Relaxed surfaces of Li11Ti24N36 (Cmmm)

Miller indices refer to the conventional cell with roughly a = 17.9 Å, b = 8.2 Å, c = 9.1 Å. A slab's termination, or an adsorbate's site, needn't be the most stable one. Unless it was free, the lattice is the bulk crystal's, which may come from another functional.

A (201) slab (22 Li, 72 N and 48 Ti atoms), relaxed in r2SCAN:
142
Lattice="8.2214 0 0 -4.1107 12.7492 0 0 0 25.6499" pbc="T T F"
N 4.111 6.507 7.219
N 2.055 0.161 7.333
N 6.166 0.161 7.333
N 0 6.537 7.327
Li 2.055 2.391 7.502
Li 6.167 2.391 7.502
Li 0 8.737 7.508
Li 4.111 8.747 7.499
Ti 0 0.399 7.635
Ti 4.111 0.391 7.636
N 0 2.38 7.623
N 4.111 2.373 7.61
Ti 0 4.646 7.575
Ti 4.111 4.6 7.555
N 2.06 4.677 7.612
N 6.161 4.677 7.612
Ti -2.101 6.762 7.637
Ti 2.101 6.762 7.637
N -2.072 8.742 7.634
N 2.072 8.742 7.634
Ti -2.057 10.993 7.578
N 0 11.039 7.598
Ti 2.057 10.993 7.578
N 4.111 11.053 7.597
N 0 4.547 9.488
N 4.111 4.493 9.469
N -2.054 10.918 9.488
N 2.054 10.918 9.488
N 0 0.386 9.586
Li 2.058 0.365 9.634
N 4.111 0.371 9.584
Li 6.164 0.365 9.634
Ti 0 2.48 9.568
Ti 4.111 2.45 9.575
N -2.049 6.745 9.597
Li 0 6.732 9.622
N 2.049 6.745 9.597
Ti -2.087 8.802 9.575
Ti 2.087 8.802 9.575
Ti 2.086 4.642 9.659
Ti 6.135 4.642 9.659
Ti 0 10.973 9.671
Ti 4.111 10.999 9.675
N 2.056 2.64 9.782
N 6.165 2.64 9.782
N 0 9.011 9.784
N 4.111 9.058 9.793
Ti 0 0.405 11.739
N 0 2.404 11.657
N 4.111 2.393 11.662
N 2.065 4.66 11.746
N 6.156 4.66 11.746
Ti -2.091 6.765 11.726
Ti 2.091 6.765 11.726
N -2.063 8.761 11.659
N 2.063 8.761 11.659
N 4.111 11.033 11.747
Ti 4.111 0.399 11.774
Ti 2.054 2.564 11.781
Ti 6.167 2.564 11.781
Li 0 4.685 11.766
Li 4.111 4.69 11.761
Ti 0 8.928 11.782
Ti 4.111 8.939 11.788
N 0 11.028 11.75
Li -2.056 11.058 11.779
Li 2.056 11.058 11.779
N 2.055 0.529 11.88
N 6.167 0.529 11.88
N 0 6.9 11.889
N 4.111 6.905 11.931
N 0 0.32 13.719
N 4.111 0.325 13.761
N -2.056 6.696 13.77
N 2.056 6.696 13.77
Ti 2.019 0.46 13.923
Ti 6.202 0.46 13.923
Li 0 2.535 13.889
Li 4.111 2.54 13.884
N 2.046 2.565 13.904
N 6.176 2.565 13.904
Ti 2.056 4.661 13.869
Ti 6.165 4.661 13.869
Ti 0 6.826 13.876
Ti 4.111 6.82 13.911
Li -2.056 8.916 13.87
N 0 8.947 13.9
Li 2.056 8.916 13.87
N 4.111 8.941 13.903
Ti 0 11.046 13.868
Ti 4.111 11.035 13.862
N 0 4.832 13.987
N 4.111 4.821 13.993
N -2.063 11.214 13.991
N 2.063 11.214 13.991
N 2.055 4.585 15.868
N 6.167 4.585 15.868
N 4.111 10.917 15.856
N 0 10.964 15.866
Li 4.111 0.493 16.028
Ti 2.025 2.583 15.991
Ti 6.197 2.583 15.991
Li -2.053 6.86 16.015
Li 2.053 6.86 16.015
Ti 0 9.002 15.979
Ti 4.111 8.975 15.975
N 2.062 0.48 16.053
N 6.16 0.48 16.053
Ti 4.111 4.745 16.082
Ti 0 4.775 16.075
N 4.111 6.839 16.064
N 0 6.854 16.066
Ti -2.087 11.173 16.075
Ti 2.087 11.173 16.075
N 0 2.732 16.181
N 4.111 2.678 16.162
N -2.054 9.057 16.162
N 2.054 9.057 16.162
Ti 2.009 0.463 18.013
Ti 6.212 0.463 18.013
N 2.05 2.548 18.038
N 6.171 2.548 18.038
N 4.111 4.845 18.027
N 0 4.852 18.04
Ti 0 6.834 18.014
Ti 4.111 6.826 18.015
N -2.072 11.232 18.016
N 2.072 11.232 18.016
Ti 0 2.625 18.095
Ti 4.111 2.579 18.075
Li 2.056 4.834 18.148
Li 6.165 4.834 18.148
N 0 8.935 18.052
N 4.111 8.921 18.053
Ti -2.057 8.981 18.072
Ti 2.057 8.981 18.072
Li 0 11.238 18.142
Li 4.111 11.227 18.151
N 4.111 0.688 18.323
N -2.056 7.064 18.317
N 2.056 7.064 18.317
N 0 0.718 18.431
